Relaxed structures from a DFT study of one added water molecule (whole or as two hydroxyls) in amorphous In-Ga oxide (In:Ga = 3:1)

They can include metastable forms and reference structures, such as a clean host or a free molecule. Learned potentials proposed many of the starting structures, and made any amorphous part.

A periodic cell (Ga18H2In54O109), relaxed in r2SCAN:
183
Lattice="13.2593 0 0 0 13.2593 0 0 0 13.2593" pbc="T T T"
O 1.605 7.775 0.106
H 8.096 4.98 0.163
In 4.396 10.877 0.182
In 4.812 1.326 0.272
O 1.434 2.252 0.449
In 3.463 7.047 0.475
O 13.135 13.031 0.464
Ga 5.678 4.519 0.559
In 8.341 10.734 0.596
O 5.362 6.302 0.679
O 11.505 6.971 0.704
O 0.211 4.863 0.817
O 10.251 9.847 0.783
In 11.451 11.664 0.922
Ga 1.833 4.013 0.982
Ga 1.077 11.683 0.984
O 3.845 12.92 1.018
In 6.852 7.611 1.064
O 10.227 4.627 1.291
O 11.915 2.13 1.357
O 4.811 3.131 1.406
O 7.335 4.389 1.473
O 8.784 6.999 1.526
O 6.406 0.731 1.572
O 13.115 10.427 1.593
O 8.948 1.201 1.938
In 0.423 1.202 2.096
In 10.481 8.208 2.06
O 4.758 10.595 2.137
In 7.312 2.479 2.35
In 12.039 5.293 2.275
O 7.817 11.262 2.493
Ga 3.073 0.128 2.639
Ga 8.898 5.368 2.558
O 3.243 7.419 2.556
O 1.468 12.498 2.599
O 2.388 4.601 2.657
O 6.143 8.326 2.839
In 5.932 12.224 2.757
O 2.453 1.829 2.874
In 10.579 2.309 2.861
O 10.994 12.39 2.859
O 0.163 6.684 3.162
Ga 1.961 6.307 3.28
In 3.946 3.302 3.428
O 8.989 3.623 3.433
In 8.955 12.736 3.389
In 4.158 9.103 3.456
O 10.501 6.359 3.55
O 11.893 3.797 3.685
O 11.335 9.143 3.702
In 0.019 10.15 3.663
O 4.314 13.018 3.9
O 12.786 1.223 4.046
O 6.233 2.699 4.047
O 7.725 5.886 4.057
O 2.08 9.625 4.084
O 4.851 5.039 4.331
Ga 6.849 7.564 4.308
H 8.926 3.698 4.44
O 7.014 13.03 4.434
O 10.06 1.009 4.452
Ga 11.639 13.063 4.531
In 12.279 7.09 4.846
Ga 12.755 2.868 4.963
O 8.349 8.263 5.048
O 12.706 11.625 5.01
O 2.304 6.391 5.11
O 4.644 10.362 5.095
In 6.636 4.417 5.245
In 9.898 9.583 5.233
O 4.022 2.348 5.321
O 5.265 7.706 5.317
O 9.379 11.6 5.271
Ga 4.121 6.275 5.439
O 1.205 3.266 5.465
In 3.474 12.005 5.527
In 5.873 1.329 5.614
O 0.016 8.833 5.633
In 9.192 6.405 5.757
Ga 1.817 9.102 5.844
O 1.997 0.218 5.925
O 8.595 3.738 5.917
Ga 2.415 1.975 6.022
In 9.502 1.884 6.213
O 12.905 5.56 6.17
O 10.827 7.76 6.157
In 7.476 12 6.245
O 11.52 2.79 6.353
O 11.484 0.13 6.564
In 1.61 4.983 6.664
O 7.254 6.016 6.73
O 1.945 10.87 6.673
In 0.395 12.366 6.743
O 5.082 12.885 6.703
O 7.679 0.835 6.771
In 5.094 9.348 6.874
O 6.185 3.204 6.978
O 3.093 8.438 6.989
O 7.022 10.12 6.973
O 3.859 5.469 7.108
O 10.101 9.915 7.373
In 11.707 4.555 7.503
O 9.833 5.461 7.522
In 12.088 9.01 7.537
In 10.572 11.903 7.648
O 2.626 2.846 7.686
In 4.603 3.78 8.134
In 8.021 4.014 8.09
O 12.552 11.072 8.114
In 11.726 1.461 8.341
O 9.629 2.046 8.319
Ga 6.753 6.82 8.298
O 0.713 8.573 8.349
O 8.552 12.04 8.271
O 4.308 10.697 8.428
Ga 4.576 12.527 8.439
O 0.334 0.391 8.455
O 5.304 7.928 8.495
O 1.587 5.794 8.562
In 3.312 6.977 8.614
In 8.316 9.878 8.601
In 2.263 10.006 8.619
O 12.831 3.135 8.722
In 7.987 0.766 8.951
O 8.237 7.72 9.048
O 6.214 5.211 9.093
O 3.032 13.175 9.134
In 1.854 1.659 9.247
O 11.358 8.105 9.294
O 11.911 5.542 9.358
O 5.865 0.065 9.543
In 9.991 6.419 9.501
O 11.088 12.987 9.529
In 0.153 7.016 9.602
O 7.016 2.514 9.658
O 8.864 4.671 9.884
O 4.144 3.013 9.985
In 13.04 12.1 10.036
O 2.956 8.568 10.079
O 6.793 9.97 10.196
O 3.886 5.947 10.398
O 1.507 10.883 10.363
Ga 5.39 1.733 10.6
In 12.709 4.027 10.625
In 4.937 9.006 10.647
O 9.417 10.073 10.575
Ga 5.652 5.698 10.816
O 1.404 2.877 10.895
O 8.247 13.13 10.905
In 6.518 11.883 11.005
O 1.017 0.238 11.117
In 2.703 4.457 11.108
In 10.015 12.082 11.104
O 0.823 5.595 11.156
O 6.227 7.373 11.202
In 8.043 8.401 11.223
In 11.256 9.104 11.168
In 2.84 12.462 11.182
O 4.535 11.17 11.344
In 7.891 3.535 11.365
O 13.152 8.249 11.42
O 12.18 2.218 11.639
O 9.905 7.416 11.581
O 11.861 11.116 11.592
O 4.001 0.894 11.662
In 1.823 9.229 11.867
O 5.948 4.332 11.982
O 11.357 4.915 12.072
Ga 0.554 1.614 12.22
O 6.444 1.735 12.199
O 9.118 2.316 12.485
O 8.425 5.348 12.564
O 4.054 8.86 12.68
In 0.021 6.562 12.85
Ga 10.13 6.031 12.965
O 2.232 11.062 12.975
In 10.923 3.077 13.074
O 3.032 4.909 13.129
O 7.376 9.104 13.061
O 6.742 11.937 13.066
In 8.047 0.612 13.168
O 9.654 12.374 13.189

A periodic cell (Ga18H2In54O109), relaxed in HSE06:
183
Lattice="13.2593 0 0 0 13.2593 0 0 0 13.2593" pbc="T T T"
O 1.616 7.758 0.05
H 8.136 4.978 0.175
In 4.312 10.854 0.206
In 4.853 1.33 0.269
O 1.394 2.269 0.424
In 3.465 7.047 0.465
O 13.051 12.966 0.504
Ga 5.718 4.535 0.571
In 8.337 10.743 0.607
O 5.371 6.317 0.669
O 11.507 6.99 0.662
O 0.221 4.893 0.822
O 10.222 9.868 0.864
Ga 1.828 4.016 0.982
Ga 1.019 11.649 0.988
In 11.409 11.655 1.01
O 3.905 12.915 1.023
In 6.85 7.63 1.092
O 10.244 4.646 1.286
O 11.896 2.132 1.362
O 4.824 3.145 1.392
O 7.353 4.394 1.499
O 6.426 0.762 1.577
O 8.764 7.019 1.571
O 13.085 10.401 1.643
O 8.958 1.216 1.96
In 0.4 1.184 2.056
In 10.497 8.194 2.055
O 4.788 10.574 2.125
In 12.051 5.294 2.268
In 7.339 2.491 2.361
O 3.23 7.438 2.533
O 7.798 11.311 2.48
O 1.469 12.528 2.546
Ga 3.069 0.14 2.609
O 2.401 4.613 2.646
Ga 8.935 5.392 2.577
In 5.919 12.25 2.73
O 2.46 1.844 2.808
In 10.593 2.305 2.887
O 6.123 8.303 2.867
O 10.954 12.394 2.908
O 0.166 6.677 3.179
Ga 1.964 6.318 3.271
In 3.95 3.308 3.399
In 4.141 9.114 3.449
In 8.928 12.754 3.417
O 9.026 3.65 3.456
O 10.543 6.38 3.495
O 11.92 3.796 3.671
O 11.316 9.138 3.714
In -0.001 10.118 3.693
O 4.282 12.969 3.872
O 12.772 1.229 4.02
O 6.279 2.692 4.063
O 7.764 5.9 4.109
O 2.052 9.593 4.078
O 4.869 5.018 4.343
Ga 6.845 7.563 4.333
H 8.954 3.72 4.449
O 6.983 13.02 4.448
O 10.052 1.015 4.477
Ga 11.642 13.067 4.545
In 12.256 7.086 4.839
Ga 12.761 2.863 4.958
O 12.733 11.636 4.995
O 2.331 6.378 5.093
O 8.316 8.289 5.104
O 4.577 10.331 5.115
In 6.653 4.406 5.247
In 9.888 9.585 5.231
O 4.018 2.309 5.25
O 9.35 11.585 5.26
Ga 4.139 6.253 5.448
O 5.273 7.686 5.351
O 1.198 3.266 5.507
In 3.475 12.02 5.534
In 5.877 1.336 5.624
O 0.013 8.813 5.649
In 9.148 6.454 5.833
Ga 1.817 9.118 5.847
O 1.993 0.222 5.934
Ga 2.432 1.976 6.012
O 8.573 3.719 5.965
O 10.812 7.764 6.142
In 9.49 1.887 6.228
O 12.882 5.566 6.165
In 7.491 12.006 6.249
O 11.517 2.785 6.337
O 11.508 0.103 6.567
In 1.589 5.029 6.629
O 1.946 10.874 6.677
In 0.398 12.36 6.739
O 5.045 12.913 6.71
O 7.667 0.83 6.783
O 7.246 5.995 6.773
In 5.078 9.349 6.883
O 6.148 3.21 6.976
O 3.073 8.442 7.005
O 6.986 10.162 7.007
O 3.843 5.461 7.114
O 10.106 9.925 7.364
In 11.693 4.542 7.487
O 9.839 5.462 7.521
In 12.09 9.016 7.525
O 2.68 2.794 7.684
In 10.59 11.899 7.672
In 4.593 3.79 8.148
In 7.974 4.019 8.094
O 12.561 11.071 8.104
In 11.733 1.439 8.336
O 9.654 1.989 8.314
Ga 6.738 6.828 8.326
O 8.575 12.039 8.256
O 0.695 8.591 8.376
O 4.295 10.704 8.431
Ga 4.584 12.526 8.446
O 0.344 0.382 8.461
O 1.58 5.82 8.524
O 5.29 7.93 8.487
In 3.312 6.979 8.616
In 8.309 9.892 8.6
In 2.264 9.998 8.617
O 12.786 3.131 8.713
In 8.005 0.754 8.957
O 8.229 7.734 9.04
O 6.201 5.216 9.106
In 1.871 1.635 9.211
O 11.346 8.083 9.25
O 3.054 13.18 9.165
O 11.899 5.541 9.339
In 9.977 6.412 9.484
O 11.111 12.974 9.536
O 5.872 0.055 9.558
In 0.143 7.001 9.577
O 7.042 2.505 9.651
O 8.844 4.672 9.866
O 4.179 3.034 10.002
In 13.056 12.087 10.034
O 2.971 8.573 10.079
O 6.782 9.984 10.211
O 3.875 5.931 10.389
O 1.533 10.888 10.359
Ga 5.4 1.73 10.601
In 12.687 4.033 10.597
O 9.406 10.06 10.56
In 4.936 9.021 10.662
O 1.422 2.868 10.83
Ga 5.639 5.7 10.825
O 8.278 13.109 10.882
In 6.528 11.891 11.026
In 2.696 4.453 11.109
O 0.81 5.57 11.132
In 11.257 9.08 11.095
In 10.035 12.059 11.108
O 1.015 0.213 11.154
O 6.224 7.383 11.169
In 8.038 8.41 11.223
In 2.853 12.475 11.191
In 7.903 3.534 11.359
O 13.146 8.223 11.387
O 4.543 11.19 11.397
O 9.897 7.412 11.548
O 11.864 11.058 11.504
O 12.195 2.251 11.635
O 4.011 0.906 11.68
In 1.807 9.222 11.836
O 5.985 4.352 11.995
O 11.361 4.9 12.064
Ga 0.588 1.67 12.151
O 6.466 1.73 12.185
O 9.124 2.325 12.49
O 8.452 5.339 12.575
O 4.048 8.858 12.677
In 0.026 6.556 12.826
Ga 10.153 6.028 12.941
O 2.19 11.041 12.988
In 10.928 3.076 13.077
O 3.011 4.913 13.116
O 7.401 9.095 13.074
O 6.823 11.989 13.056
In 8.079 0.612 13.165
O 9.682 12.364 13.18

A periodic cell (Ga18In54O108), relaxed in r2SCAN:
180
Lattice="13.2593 0 0 0 13.2593 0 0 0 13.2593" pbc="T T T"
O 1.629 7.641 0.12
In 4.789 1.195 0.254
In 4.317 10.807 0.287
Ga 5.41 4.438 0.387
O 1.493 2.201 0.554
In 3.481 7.024 0.612
O 13.108 12.943 0.575
In 8.385 10.68 0.706
O 5.349 6.204 0.803
O 7.262 4.07 0.946
O 0.275 4.812 0.909
O 11.461 6.888 0.873
Ga 1.907 3.98 1.019
O 3.63 12.895 0.969
In 6.806 7.588 1.079
O 10.22 9.755 1.075
In 11.477 11.552 1.076
Ga 1.104 11.651 1.063
O 10.149 4.507 1.2
O 8.722 6.711 1.212
O 4.79 3.008 1.392
O 11.838 2.095 1.465
O 6.214 0.537 1.644
O 13.172 10.36 1.681
O 8.829 1.015 1.926
In 0.345 1.142 2.143
Ga 8.51 5.006 2.126
In 7.115 2.307 2.216
O 4.652 10.593 2.248
In 11.994 5.25 2.306
In 10.296 8.061 2.301
O 7.821 11.2 2.595
Ga 3.078 0.114 2.691
O 2.528 4.587 2.65
O 3.196 7.398 2.659
O 1.47 12.491 2.682
In 10.316 2.368 2.811
O 6.115 8.29 2.855
In 5.941 12.095 2.91
O 11.022 12.35 2.967
O 2.484 1.8 3.108
O 8.582 3.484 3.259
O 0.179 6.525 3.297
Ga 1.968 6.215 3.375
In 3.994 3.245 3.492
In 8.987 12.671 3.472
O 10.615 6.335 3.611
In 4.173 9.03 3.577
O 11.658 3.772 3.716
O 7.639 5.838 3.731
O 11.421 9.047 3.85
In 0.026 10.113 3.752
O 6.069 2.525 3.982
O 4.326 13.023 3.974
O 12.857 1.217 4.137
O 2.084 9.597 4.226
Ga 6.894 7.518 4.343
O 8.624 8.244 4.255
O 4.968 4.926 4.374
O 10.059 1.034 4.467
O 7.047 12.956 4.518
Ga 11.689 13.083 4.587
Ga 12.646 2.9 4.943
In 12.282 7.079 4.934
In 6.899 4.242 4.956
O 4.736 10.377 5.148
O 12.752 11.617 5.074
O 2.355 6.244 5.194
O 5.189 7.711 5.238
O 1.135 3.334 5.298
In 9.29 6.202 5.32
In 9.876 9.486 5.293
Ga 4.196 6.164 5.444
O 9.448 11.563 5.365
In 5.89 1.22 5.611
O 4.026 2.387 5.624
In 3.494 11.963 5.585
O 0.015 8.765 5.803
O 2.022 0.186 5.936
Ga 2.249 1.967 5.852
O 8.767 4.072 5.994
Ga 1.815 9.091 5.983
In 9.492 2.064 6.146
O 10.678 7.519 6.242
O 12.8 5.534 6.323
O 7.424 6.595 6.31
In 7.545 11.966 6.318
O 11.501 2.841 6.406
O 11.579 0.144 6.584
In 1.504 4.914 6.736
O 7.739 0.872 6.785
O 2.004 10.863 6.781
In 0.442 12.359 6.803
O 5.152 12.819 6.757
O 6.348 3.239 6.854
In 5.193 9.301 6.896
O 7.195 9.985 6.922
O 3.997 5.406 7.123
O 3.157 8.445 7.066
O 10.191 9.872 7.378
O 2.314 2.879 7.577
In 4.432 3.442 7.617
In 12.129 8.992 7.643
In 10.625 11.894 7.601
In 11.523 4.598 7.653
Ga 7.065 6.915 8.093
In 7.971 3.815 8.185
O 12.583 11.082 8.163
In 11.782 1.466 8.327
O 9.638 2.078 8.291
O 9.601 5.106 8.322
O 8.604 12.01 8.275
O 5.485 7.845 8.443
O 0.777 8.614 8.446
O 0.428 0.423 8.517
O 4.457 10.625 8.505
Ga 4.685 12.461 8.5
O 1.678 5.809 8.596
In 3.47 6.915 8.564
In 8.423 9.855 8.655
In 2.393 9.973 8.707
O 12.718 3.2 8.774
In 8.12 0.741 8.998
O 6.77 5.346 9.044
O 8.388 7.759 9.153
O 3.093 13.024 9.154
In 2.096 1.61 9.259
O 11.391 8.101 9.37
O 4.235 2.664 9.534
O 11.971 5.613 9.478
O 11.127 13.013 9.513
O 5.991 0.034 9.572
In 0.253 7.024 9.654
O 7.237 2.555 9.813
In 10.029 6.39 9.901
In 13.133 12.126 10.043
O 3.062 8.475 10.138
O 4.118 5.776 10.202
O 6.837 9.944 10.231
O 1.584 10.845 10.419
Ga 5.493 1.715 10.548
Ga 5.897 5.698 10.639
O 9.471 10.113 10.613
In 12.827 4.06 10.652
In 5.007 8.96 10.741
O 1.596 2.891 10.877
O 8.344 13.096 10.926
In 2.78 4.566 11.075
In 6.606 11.842 11.06
In 10.136 12.088 11.137
O 1.125 0.223 11.194
O 0.938 5.606 11.222
In 11.347 9.152 11.175
In 2.906 12.405 11.245
O 6.29 7.339 11.322
In 8.093 8.438 11.296
O 13.191 8.209 11.489
O 4.613 11.151 11.473
O 4.057 0.915 11.602
O 8.868 5.279 11.589
O 11.976 11.122 11.568
O 12.364 2.265 11.687
In 7.824 3.465 11.842
O 5.841 4.291 11.824
O 9.996 7.579 11.772
In 1.846 9.144 11.921
Ga 0.761 1.682 12.207
O 6.5 1.683 12.249
O 11.549 5.001 12.178
O 9.291 2.181 12.489
O 4.09 8.803 12.773
In 13.204 6.504 12.923
Ga 10.056 6.002 12.994
O 2.206 10.958 13.032
In 11.058 3.065 13.076
O 3.196 4.793 13.138
O 7.354 9.116 13.12
O 6.909 11.955 13.091
In 8.176 0.496 13.161
O 9.774 12.24 13.225

A periodic cell (Ga18H2In54O109), relaxed in r2SCAN:
183
Lattice="13.2593 0 0 0 13.2593 0 0 0 13.2593" pbc="T T T"
O 1.585 7.678 0.046
In 4.927 10.422 0.05
O 9.779 12.446 0.152
In 4.315 1.316 0.367
O 2.149 2.34 0.362
Ga 5.374 4.546 0.361
In 3.507 7.075 0.43
In 8.46 10.659 0.511
O 0.247 13.232 0.578
O 0.256 4.734 0.836
O 5.397 6.299 0.839
Ga 1.986 4.075 0.95
O 7.236 4.114 0.928
O 11.439 6.814 0.866
In 11.591 11.406 0.895
O 10.267 9.727 1.117
Ga 1.547 11.904 1.103
O 10.131 4.468 1.274
O 8.75 6.733 1.251
In 6.85 7.624 1.309
O 3.107 13.125 1.282
O 4.775 3.141 1.444
O 5.924 0.571 1.569
O 11.705 2.071 1.607
O 0.157 10.616 1.554
O 8.648 1.203 1.832
O 4.636 10.618 2.042
Ga 8.426 5.031 2.127
In 6.878 2.349 2.151
In 12.073 5.169 2.336
In 10.399 8.035 2.313
O 3.247 7.558 2.449
O 7.805 11.304 2.364
In 12.885 0.604 2.504
O 2.568 4.725 2.6
In 5.845 12.114 2.824
O 11.198 12.499 2.788
In 10.153 2.529 2.866
Ga 2.811 0.288 3.049
O 6.234 8.481 3.024
O 1.286 12.462 3.021
In 8.971 12.793 3.149
Ga 2.049 6.403 3.25
O 0.233 6.506 3.208
O 8.41 3.565 3.312
In 3.995 3.4 3.544
In 4.186 9.103 3.496
O 2.447 1.982 3.596
O 10.743 6.36 3.618
O 7.62 5.956 3.742
O 11.671 9.081 3.706
In 0.18 10.42 3.677
O 11.615 3.773 3.811
O 6.005 2.555 4.003
O 4.266 13.031 4.042
O 2.068 9.617 4.203
O 8.828 8.312 4.256
O 9.895 1.089 4.424
O 4.959 5.041 4.394
O 7.029 12.911 4.391
O 12.619 1.089 4.498
Ga 6.974 7.675 4.519
In 12.415 6.964 4.944
In 10.148 9.799 4.906
Ga 11.314 12.963 4.929
In 6.878 4.274 4.98
O 2.426 6.813 5.031
O 4.731 10.412 5.046
O 9.588 11.787 4.994
Ga 12.532 2.859 5.084
In 9.294 6.238 5.189
O 12.542 11.552 5.189
O 5.2 7.777 5.296
In 5.735 1.056 5.484
O 0.988 3.261 5.526
Ga 4.152 6.26 5.476
Ga 2.269 1.954 5.648
In 3.386 11.876 5.624
O 4.068 2.411 5.717
Ga 1.81 8.606 5.745
O 1.976 0.19 5.891
O 13.246 8.563 5.941
In 9.368 2.107 6.127
O 8.776 4.194 6.064
In 7.73 11.981 6.172
O 12.961 5.472 6.335
O 7.493 6.775 6.28
O 11.363 2.929 6.536
O 10.769 6.939 6.462
O 7.585 0.819 6.702
O 11.371 0.053 6.832
In 5.16 9.379 6.826
O 7.234 10.018 6.754
O 1.919 10.907 6.755
In 0.406 12.462 6.836
O 5.029 12.744 6.755
O 6.357 3.365 6.881
O 10.339 9.824 6.935
O 3.954 5.409 7.088
O 3.045 8.492 7.106
In 1.098 4.364 7.373
In 11.324 5.037 7.525
In 4.415 3.422 7.627
O 2.377 2.737 7.654
In 11.823 8.556 7.757
Ga 7.067 6.958 8.068
In 10.875 11.656 8.079
O 9.472 1.967 8.193
In 7.897 3.748 8.247
O 8.744 11.926 8.174
In 11.698 1.665 8.358
O 5.479 7.882 8.351
In 8.581 9.735 8.402
O 12.904 11.229 8.369
In 3.42 6.905 8.479
O 4.439 10.524 8.523
Ga 4.654 12.377 8.496
O 0.332 0.701 8.581
O 0.429 8.599 8.616
In 2.052 9.95 8.592
O 12.699 3.73 8.695
O 9.715 4.635 8.823
O 1.714 5.722 8.814
In 8.038 0.632 8.893
O 6.864 5.408 9.064
O 11.622 6.69 9.087
O 8.484 7.699 9.081
O 3.068 12.906 9.196
In 2.196 1.535 9.389
O 10.618 9.755 9.39
O 5.999 13.232 9.529
O 4.303 2.569 9.559
H 10.291 3.438 9.724
In 0.343 6.989 9.814
O 11.208 13.054 9.768
O 7.234 2.491 9.868
O 2.903 8.453 9.982
O 7.038 9.932 9.97
O 4.151 5.798 10.11
In 9.797 6.24 10.107
O 10.825 2.755 10.239
In 13.209 12.282 10.195
In 4.952 9.034 10.276
O 1.558 10.813 10.484
Ga 5.529 1.642 10.61
Ga 5.899 5.771 10.619
O 1.611 3.007 10.72
In 12.885 3.846 10.779
H 10.204 2.309 10.886
In 6.747 11.752 10.916
O 8.349 13.13 10.89
In 2.747 4.648 10.963
O 6.237 7.48 11.117
O 1.298 0.283 11.259
O 0.8 5.569 11.296
In 7.984 8.55 11.347
O 4.78 10.996 11.275
In 10.153 12.213 11.346
In 3.01 12.251 11.277
In 11.19 9.292 11.364
O 12.985 8.24 11.515
O 4.165 0.727 11.664
O 9.218 10.282 11.722
O 5.827 4.393 11.819
O 8.723 5.31 11.755
O 9.896 7.597 11.761
In 7.752 3.456 11.895
In 1.864 9.229 11.935
O 11.983 11.229 11.925
O 11.424 4.995 12.043
O 12.632 2.259 12.11
O 6.445 1.789 12.349
O 9.347 2.165 12.347
O 4.031 8.712 12.491
Ga 0.859 1.382 12.691
In 13.157 6.543 12.945
O 3.244 4.968 13.049
Ga 10.016 6.001 13.041
O 2.507 11.015 13.029
O 6.835 11.909 12.985
In 8.017 0.524 13.118
In 11.055 3.054 13.152
O 7.004 9.172 13.228

A periodic cell (Ga18H2In54O109), relaxed in HSE06:
183
Lattice="13.2593 0 0 0 13.2593 0 0 0 13.2593" pbc="T T T"
O 1.585 7.684 0.005
In 4.916 10.405 0.053
O 9.793 12.435 0.131
O 2.156 2.365 0.343
In 4.295 1.329 0.384
Ga 5.412 4.566 0.368
In 3.499 7.089 0.44
In 8.449 10.672 0.515
O 0.256 13.256 0.576
O 5.397 6.321 0.827
O 7.242 4.114 0.939
O 0.273 4.768 0.854
O 11.442 6.825 0.857
In 11.564 11.365 0.892
Ga 1.994 4.091 0.955
Ga 1.538 11.927 1.099
O 10.226 9.731 1.167
O 10.142 4.485 1.266
O 8.745 6.734 1.254
In 6.857 7.628 1.317
O 3.093 13.144 1.294
O 4.779 3.164 1.427
O 5.879 0.603 1.596
O 11.67 2.054 1.599
O 0.14 10.644 1.561
O 8.635 1.187 1.826
O 4.665 10.612 2.041
In 6.886 2.347 2.144
Ga 8.442 5.028 2.122
In 12.07 5.176 2.329
In 10.417 8.028 2.314
O 7.791 11.333 2.353
In 12.843 0.578 2.485
O 3.228 7.568 2.451
O 2.586 4.725 2.603
In 5.842 12.139 2.807
O 11.177 12.486 2.774
In 10.156 2.515 2.881
O 6.217 8.448 3.032
O 1.273 12.479 3.011
Ga 2.802 0.288 3.064
O 0.236 6.48 3.233
In 8.97 12.79 3.15
O 8.424 3.556 3.294
Ga 2.052 6.39 3.256
In 4.026 3.406 3.529
In 4.18 9.107 3.494
O 2.502 1.994 3.611
O 10.746 6.366 3.619
O 11.663 9.094 3.71
In 0.174 10.423 3.67
O 11.63 3.765 3.788
O 7.629 5.938 3.752
O 6.021 2.551 4.001
O 4.257 13.006 4.044
O 2.022 9.573 4.209
O 8.816 8.306 4.277
O 9.877 1.081 4.434
O 4.971 5.024 4.416
O 7.019 12.891 4.4
O 12.584 1.095 4.462
Ga 6.967 7.657 4.526
In 10.139 9.785 4.907
Ga 11.317 12.955 4.932
In 6.891 4.258 4.982
O 2.446 6.78 5.034
In 12.409 6.909 4.957
O 9.593 11.773 4.984
Ga 12.533 2.857 5.077
O 4.666 10.388 5.065
In 9.285 6.242 5.184
O 12.566 11.563 5.177
O 5.201 7.774 5.308
In 5.735 1.037 5.472
O 0.983 3.233 5.545
Ga 4.175 6.248 5.495
Ga 2.296 1.963 5.647
O 4.098 2.394 5.745
Ga 1.802 8.535 5.727
In 3.388 11.896 5.654
O 1.966 0.205 5.869
O 8.786 4.183 6.049
O 13.245 8.476 5.974
In 9.365 2.109 6.133
In 7.758 11.991 6.171
O 12.922 5.402 6.322
O 7.491 6.769 6.28
O 11.363 2.904 6.529
O 10.762 6.902 6.457
O 7.581 0.821 6.701
O 11.4 0.027 6.835
In 5.15 9.387 6.826
O 7.223 10.052 6.769
O 1.941 10.968 6.809
In 0.414 12.477 6.835
O 5.011 12.763 6.766
O 6.368 3.408 6.893
O 10.353 9.811 6.929
O 3.99 5.422 7.115
O 3.008 8.496 7.114
In 1.072 4.345 7.388
In 11.302 5.007 7.527
In 4.427 3.426 7.629
O 2.39 2.764 7.659
In 11.796 8.512 7.736
Ga 7.053 6.966 8.059
In 10.901 11.637 8.086
O 9.49 1.942 8.184
O 8.776 11.934 8.151
In 11.701 1.648 8.347
In 7.886 3.756 8.256
O 5.468 7.891 8.337
In 8.572 9.758 8.402
O 12.928 11.258 8.378
In 3.403 6.912 8.482
O 4.476 10.533 8.526
Ga 4.664 12.383 8.506
O 0.341 0.722 8.582
In 1.996 9.937 8.588
O 12.681 3.726 8.702
O 0.361 8.626 8.659
O 9.7 4.626 8.822
O 1.669 5.775 8.758
In 8.054 0.627 8.89
O 6.878 5.43 9.082
O 11.585 6.682 9.074
O 8.47 7.72 9.056
O 3.098 12.931 9.228
In 2.213 1.549 9.377
O 10.593 9.775 9.385
O 4.334 2.535 9.535
O 6.02 13.225 9.538
H 10.293 3.412 9.731
In 0.297 6.983 9.802
O 11.23 13.026 9.782
O 7.257 2.49 9.857
O 2.916 8.478 9.97
O 7.056 9.959 9.986
O 4.128 5.78 10.1
In 9.745 6.253 10.075
O 10.826 2.737 10.239
In 4.959 9.074 10.233
In 13.227 12.294 10.195
O 1.57 10.82 10.488
Ga 5.541 1.627 10.613
Ga 5.875 5.795 10.612
O 1.625 3.034 10.682
In 12.886 3.839 10.776
H 10.215 2.304 10.897
In 6.75 11.768 10.935
O 8.379 13.11 10.869
In 2.724 4.677 10.998
O 6.223 7.512 11.084
O 1.305 0.29 11.261
O 0.783 5.57 11.273
In 11.185 9.272 11.332
O 4.79 11 11.298
In 10.163 12.17 11.335
In 3.019 12.264 11.285
In 7.969 8.568 11.359
O 12.953 8.209 11.508
O 4.191 0.723 11.694
O 8.748 5.291 11.742
O 9.872 7.589 11.733
O 9.228 10.259 11.748
O 5.85 4.428 11.826
In 7.758 3.457 11.869
In 1.89 9.24 11.924
O 11.973 11.19 11.934
O 12.652 2.29 12.127
O 11.445 4.978 12.067
O 6.487 1.79 12.33
O 9.358 2.184 12.344
O 4.018 8.716 12.507
Ga 0.866 1.39 12.692
In 13.159 6.544 12.935
Ga 10.028 5.994 13.026
O 2.502 11.032 13.029
O 6.867 11.942 12.984
In 8.069 0.537 13.089
O 3.224 5.003 13.052
In 11.058 3.059 13.155
O 7 9.177 13.242
